Relaxed surfaces of TlAl7P8S32 (I-4)

Miller indices refer to the conventional cell with roughly a = 10.8 Å, c = 17.6 Å. A slab's termination, or an adsorbate's site, needn't be the most stable one. Unless it was free, the lattice is the bulk crystal's, which may come from another functional.

A (100) slab (14 Al, 16 P, 64 S and 2 Tl atoms), relaxed in r2SCAN+rVV10 with the first 32 atoms held:
96
Lattice="10.8244 0 0 0 17.5809 0 0 0 25.2776" pbc="T T F"
Tl 0 0 11.238
Al 5.412 0.024 11.238
P 8.133 6.573 11.222
Al 0 8.79 11.238
Al 5.412 8.766 11.238
P 2.762 15.342 11.169
P 2.692 6.573 11.254
P 8.063 15.342 11.307
S 6.894 5.46 12.403
S 6.786 14.231 12.445
S 1.461 14.321 12.375
S 1.439 5.509 12.463
S 3.9 7.655 12.495
S 9.309 7.669 12.481
S 3.887 16.468 12.454
S 4.205 12.14 12.612
S 4.247 3.33 12.72
S 9.688 3.26 12.699
S 9.6 12.072 12.677
S 9.175 16.346 12.665
S 6.669 1.135 12.751
S 1.243 9.911 12.754
S 6.628 9.903 12.763
S 1.427 1.235 12.888
Al 8.155 4.368 13.932
P 5.343 11.03 13.888
P 10.808 11.008 13.93
Al 2.694 13.213 13.907
P 0.069 2.239 14
P 5.428 2.218 13.958
Al 2.718 4.423 13.981
Al 8.081 13.158 13.956
S 6.743 1.019 7.133
S 1.304 0.969 7.151
S 4.258 3.336 7.235
S 9.858 3.519 7.167
S 6.857 9.727 7.172
S 1.408 9.773 7.175
S 4.439 12.1 7.26
S 9.831 12.173 7.299
P 0.243 2.171 8.188
P 5.673 2.176 8.205
P 5.77 10.861 8.248
P 0.345 10.918 8.265
Al 8.707 3.586 9.089
Al 3.271 3.479 9.233
Al 3.385 12.223 9.225
Al 8.772 12.274 9.259
S 9.496 1.346 9.397
S 4.274 1.268 9.618
S 6.571 3.509 9.565
S 4.285 9.964 9.581
S 9.699 10.02 9.607
S 1.149 3.287 9.74
S 6.642 12.087 9.728
S 1.251 12.154 9.71
S 1.703 16.363 9.769
S 9.458 5.536 10.041
S 1.538 7.695 9.973
S 6.955 7.685 9.961
S 6.97 16.502 10.002
S 3.989 5.497 10.066
S 4.113 14.243 10.059
S 9.395 14.327 10.087
S 3.945 10.106 15.039
S 4.122 1.147 15.147
S 9.543 1.113 15.111
S 9.542 9.919 15.141
S 6.619 3.307 15.235
S 6.534 12.08 15.204
S 1.128 12.159 15.188
S 1.168 3.361 15.287
S 7.044 7.595 15.337
S 1.481 16.502 15.443
S 9.357 5.599 15.539
S 1.602 7.715 15.482
S 3.859 14.404 15.547
S 6.912 16.556 15.486
S 9.234 14.37 15.599
S 3.831 5.412 15.712
Al 10.287 7.896 15.924
Al 4.774 16.669 15.929
Al 10.187 16.661 15.966
Tl 4.998 8.251 16.474
P 2.352 6.346 16.91
P 7.923 6.488 16.895
P 2.387 15.279 16.898
P 7.781 15.284 16.927
S 9.214 7.766 17.879
S 3.705 16.534 17.883
S 9.131 16.504 17.923
S 1.146 5.309 17.985
S 6.811 5.409 18.01
S 1.327 14.124 17.983
S 6.68 14.159 18.004
S 3.485 7.473 18.243

A (001) slab (14 Al, 16 P, 64 S and 2 Tl atoms), relaxed in r2SCAN+rVV10 with the first 44 atoms held:
96
Lattice="10.8244 0 0 0 10.8244 0 0 0 32.0362" pbc="T T F"
S 6.937 1.216 12.735
S 3.896 4.169 12.744
S 6.928 6.656 12.744
S 3.887 9.608 12.735
S 9.312 4.155 12.758
S 1.513 6.669 12.758
S 1.65 1.427 12.858
S 9.175 9.397 12.858
P 2.72 5.428 13.841
P 8.104 5.396 13.841
P 2.762 0.069 13.862
P 8.063 10.755 13.862
S 9.364 1.137 14.883
S 6.851 4.188 14.904
S 3.973 6.637 14.904
S 1.461 9.688 14.883
S 4.038 1.207 14.973
S 1.482 4.247 14.953
S 9.343 6.577 14.953
S 6.786 9.617 14.973
Al 2.743 2.718 16.046
Al 8.13 2.669 15.99
Al 8.081 8.106 16.046
Al 2.694 8.155 15.99
S 1.225 1.439 17.132
S 6.619 1.374 17.063
S 9.66 3.93 17.083
S 1.165 6.894 17.083
S 9.6 9.385 17.132
S 4.205 9.45 17.063
S 4.276 3.951 17.153
S 6.549 6.873 17.153
P 0.016 2.692 18.196
P 5.481 2.65 18.174
P 10.808 8.133 18.196
P 5.343 8.174 18.174
S 6.839 3.762 19.178
S 3.985 7.062 19.178
S 4.196 1.525 19.301
S 9.581 1.516 19.292
S 1.257 3.9 19.278
S 9.567 6.925 19.278
S 1.243 9.309 19.292
S 6.628 9.3 19.301
S 6.484 1.664 8.053
S 9.624 4.05 8.107
S 1.201 6.774 8.107
S 4.34 9.16 8.053
S 1.163 1.556 8.17
S 3.95 3.922 8.189
S 6.875 6.903 8.189
S 9.662 9.269 8.17
Al 8.005 2.901 9.048
Al 2.819 7.924 9.048
P 5.04 2.693 9.156
P 0.14 2.82 9.176
P 10.684 8.005 9.176
P 5.784 8.131 9.156
S 4.015 1.386 10.383
S 9.495 1.895 10.447
S 1.329 8.93 10.447
S 6.809 9.439 10.383
S 6.45 3.703 10.542
S 1.297 3.943 10.48
S 9.527 6.882 10.48
S 4.375 7.122 10.542
Al 5.412 0 11.49
Tl 0 0 11.596
Al 0 5.412 11.567
Al 5.412 5.412 11.635
Al 0 0 20.401
Tl 5.412 5.412 20.441
Al 5.412 0 20.546
Al 0 5.412 20.469
S 1.709 1.038 21.494
S 9.115 9.787 21.494
S 3.517 4.083 21.59
S 9.355 4.115 21.556
S 1.47 6.71 21.556
S 7.307 6.741 21.59
S 6.798 1.397 21.653
S 4.027 9.427 21.653
P 8.106 0.372 22.88
P 8.232 5.272 22.86
P 2.593 5.552 22.86
P 2.719 10.452 22.88
Al 2.512 2.593 22.988
Al 8.313 8.231 22.988
S 9.334 1.463 23.847
S 1.49 9.362 23.847
S 1.362 4.212 23.93
S 6.968 4.249 23.866
S 3.856 6.575 23.866
S 9.462 6.613 23.93
S 3.748 1.072 23.983
S 7.076 9.752 23.983

A (121) slab (21 Al, 24 P, 96 S and 3 Tl atoms), relaxed in r2SCAN+rVV10 with the first 56 atoms held:
144
Lattice="11.6557 0 0 3.4229 18.9335 0 0 0 28.0948" pbc="T T F"
Al 8.309 7.272 11.527
Al 4.268 16.748 11.541
Al 2.495 7.296 11.554
Tl 10.052 16.748 11.561
S 8.16 1.736 11.893
S 2.375 1.78 11.867
S 4.054 11.22 11.871
S 9.904 11.163 11.891
P 0.43 1.231 12.144
P 6.191 1.282 12.216
P 2.096 10.714 12.159
P 7.941 10.667 12.155
S 7.815 5.32 12.556
S 2.08 5.364 12.646
S 3.788 14.8 12.588
S 9.555 14.569 12.696
S 7.601 8.841 12.996
S 1.775 8.88 12.995
S 3.569 18.333 12.998
S 9.224 18.478 13.175
S 11.285 2.597 13.433
S 7.153 12.063 13.421
S 5.418 2.707 13.453
S 12.97 12.078 13.458
Al 3.305 2.044 13.913
Al 9.161 1.987 13.9
Al 10.852 11.435 13.928
Al 5.026 11.468 13.894
S 10.621 5.942 13.958
S 4.962 5.925 14.155
S 6.564 15.421 14.19
S 12.36 15.374 14.176
P 8.717 5.411 14.383
P 3.003 5.455 14.47
P 10.427 14.792 14.507
P 4.611 14.886 14.452
S 8.713 0.041 14.958
S 2.834 0.103 14.978
S 4.59 9.527 14.963
S 10.403 9.506 15.012
S 2.609 3.646 15.343
S 8.447 3.604 15.305
S 4.307 13.063 15.322
S 10.143 12.987 15.412
S 7.991 6.787 15.712
S 2.361 6.884 15.748
S 9.651 16.236 15.732
S 3.799 16.274 15.709
Al 5.871 6.189 16.208
Tl 11.656 6.188 16.228
Al 13.335 15.646 16.194
Al 7.521 15.67 16.221
S 5.658 0.66 16.538
S 7.401 10.154 16.534
S 11.507 0.603 16.558
S 13.186 10.11 16.56
S 4.826 2.578 7.28
S 10.634 2.574 7.275
S 6.543 12.019 7.262
S 12.384 12.063 7.263
S 2.16 0.472 7.528
S 7.966 0.474 7.528
S 3.869 9.92 7.497
S 9.734 9.927 7.491
P 2.942 2.163 7.842
S 10.474 6.398 7.846
S 4.604 6.461 7.842
P 4.661 11.601 7.837
P 10.511 11.614 7.838
S 6.242 15.866 7.781
P 8.758 2.156 7.863
S 12.218 15.939 7.874
S 2.106 3.796 8.64
S 7.939 3.775 8.706
S 3.85 13.224 8.681
S 9.674 13.227 8.677
Al 5.797 3.145 9.296
Al 11.634 3.16 9.272
Al 7.531 12.599 9.266
Al 13.352 12.638 9.278
S 9.01 16.45 9.263
S 1.535 7.004 9.539
S 7.348 6.999 9.509
P 7.035 15.957 9.548
S 3.373 16.416 9.501
P 5.329 6.509 9.635
P 11.178 6.486 9.647
P 12.999 15.989 9.646
S 5.432 1.149 10.31
S 11.294 1.142 10.257
S 7.17 10.593 10.256
S 12.969 10.634 10.266
S 5.074 4.7 10.69
S 10.948 4.683 10.716
S 6.851 14.169 10.664
S 12.69 14.187 10.707
S 4.594 7.899 11.025
S 10.406 7.889 10.998
S 6.363 17.345 10.978
S 12.412 17.431 11.013
P 3.678 0.25 16.835
P 9.541 0.16 16.821
P 5.429 9.726 16.81
P 11.21 9.721 16.871
S 5.329 4.326 17.317
S 12.952 13.711 17.295
S 11.088 4.127 17.501
S 6.821 13.981 17.6
S 5.284 7.793 17.717
S 12.74 17.211 17.708
S 6.848 17.294 17.702
S 11.066 7.928 17.972
S 8.752 1.528 18.092
S 2.915 1.64 18.117
S 4.615 11.052 18.115
S 10.415 11.067 18.145
S 10.042 14.157 18.364
Al 6.634 0.832 18.641
Al 0.73 1.161 18.631
Al 2.501 10.32 18.652
Al 8.323 10.314 18.663
Tl 4.095 16.557 18.75
S 8.254 4.803 19.1
S 2.394 4.862 19.083
P 6.211 4.485 19.17
Al 3.539 6.849 19.217
P 8.194 13.87 19.162
P 12.013 4.562 19.268
Al 9.244 6.864 19.282
P 13.452 13.868 19.285
S 3.841 14.173 19.443
Al 10.224 15.895 19.789
S 5.98 2.618 20.019
S 2.463 8.57 20.007
S 8.096 8.564 20.004
S 13.303 11.968 20.07
S 7.793 12.054 20.051
S 10.052 18.081 20.071
S 3.908 18.493 20.145
S 11.823 2.745 20.205
S 5.31 5.885 20.388
S 11.115 6.021 20.416
S 12.503 15.286 20.441
S 8.138 15.264 20.652

A (100) slab (21 Al, 24 P, 96 S and 3 Tl atoms), relaxed in r2SCAN+rVV10 with the first 64 atoms held:
144
Lattice="10.8244 0 0 0 17.5809 0 0 0 30.6898" pbc="T T F"
S 6.894 5.46 12.403
S 6.786 14.231 12.445
S 1.461 14.321 12.375
S 1.439 5.509 12.463
S 3.9 7.655 12.495
S 9.309 7.669 12.481
S 3.887 16.468 12.454
S 4.205 12.14 12.612
S 4.247 3.33 12.72
S 9.688 3.26 12.699
S 9.6 12.072 12.677
S 9.175 16.346 12.665
S 6.669 1.135 12.751
S 1.243 9.911 12.754
S 6.628 9.903 12.763
S 1.427 1.235 12.888
Al 8.155 4.368 13.932
P 5.343 11.03 13.888
P 10.808 11.008 13.93
Al 2.694 13.213 13.907
P 0.069 2.239 14
P 5.428 2.218 13.958
Al 2.718 4.423 13.981
Al 8.081 13.158 13.956
S 3.985 10.026 15.001
S 4.169 1.121 15.135
S 9.608 1.113 15.126
S 9.567 9.926 15.138
S 6.637 3.281 15.211
S 7.062 7.555 15.223
S 1.165 12.121 15.169
S 6.549 12.05 15.19
S 1.207 3.35 15.276
S 9.45 5.44 15.443
S 1.525 7.678 15.434
S 3.973 14.299 15.426
S 1.513 16.445 15.393
S 6.928 16.46 15.407
S 3.951 5.53 15.514
S 9.343 14.251 15.486
P 8.174 6.551 16.581
P 2.72 15.363 16.634
Al 5.412 0 16.65
P 2.65 6.551 16.719
Al 0 8.814 16.65
Tl 5.412 8.79 16.65
P 8.104 15.363 16.666
Al 0 17.557 16.65
S 6.873 5.53 17.787
S 1.482 14.251 17.815
S 1.374 5.44 17.857
S 9.3 7.678 17.866
S 6.851 14.299 17.875
S 9.312 16.445 17.908
S 3.896 16.46 17.894
S 9.617 3.35 18.024
S 4.188 3.281 18.09
S 3.762 7.555 18.078
S 4.276 12.05 18.111
S 9.66 12.121 18.132
S 1.216 1.113 18.175
S 6.656 1.121 18.166
S 1.257 9.926 18.163
S 6.839 10.026 18.3
S 1.309 0.974 7.114
S 6.739 1.031 7.097
S 9.861 3.529 7.128
S 6.868 9.724 7.141
S 1.414 9.778 7.148
S 4.252 3.345 7.204
S 4.449 12.095 7.229
S 9.834 12.176 7.27
P 0.242 2.174 8.145
P 5.67 2.187 8.171
P 0.348 10.922 8.236
P 5.779 10.856 8.216
Al 8.706 3.588 9.049
Al 3.262 3.473 9.202
Al 3.388 12.2 9.193
Al 8.772 12.265 9.229
S 9.487 1.342 9.338
S 6.572 3.514 9.533
S 4.282 9.954 9.542
S 4.271 1.277 9.586
S 9.699 10.021 9.574
S 1.142 3.275 9.713
S 6.646 12.067 9.71
S 1.255 12.152 9.685
S 1.723 16.313 9.739
S 9.47 5.512 10.033
S 1.536 7.682 9.966
S 6.945 7.663 9.952
S 6.962 16.487 9.995
S 3.998 5.475 10.055
S 4.144 14.199 10.052
S 9.405 14.307 10.071
P 2.789 15.293 11.145
Tl 0.003 0.008 11.159
Al 5.399 0.052 11.217
P 2.7 6.547 11.234
P 8.141 6.548 11.205
Al 5.4 8.785 11.214
Al 10.812 8.812 11.218
P 8.074 15.314 11.288
P 10.78 2.256 19.332
Al 8.118 4.451 19.34
P 5.39 2.19 19.357
Al 2.719 4.436 19.384
P 0.007 10.983 19.386
P 5.442 10.961 19.428
Al 2.752 13.177 19.359
Al 8.11 13.187 19.45
S 9.381 1.341 20.489
S 4.085 9.839 20.506
S 4.123 1.102 20.559
S 1.167 3.313 20.622
S 6.549 3.351 20.605
S 9.526 9.916 20.572
S 1.216 12.079 20.651
S 6.546 12.091 20.723
S 1.624 16.374 20.761
S 1.502 7.745 20.92
S 6.899 7.732 20.897
S 7.025 16.502 20.919
S 9.274 5.621 20.992
S 3.949 14.392 20.971
S 3.846 5.59 21.065
S 9.237 14.177 21.158
Al 4.778 7.846 21.417
Al 10.192 7.872 21.375
Al 4.885 16.674 21.36
Tl 10.409 17.045 21.903
P 7.803 6.5 22.345
P 7.765 15.129 22.347
P 2.507 15.28 22.324
P 2.37 6.503 22.386
S 9.128 7.746 23.333
S 3.795 16.559 23.309
S 6.737 5.345 23.425
S 3.715 7.731 23.376
S 6.549 14.099 23.417
S 1.397 14.197 23.438
S 1.274 5.375 23.461
S 8.906 16.254 23.676
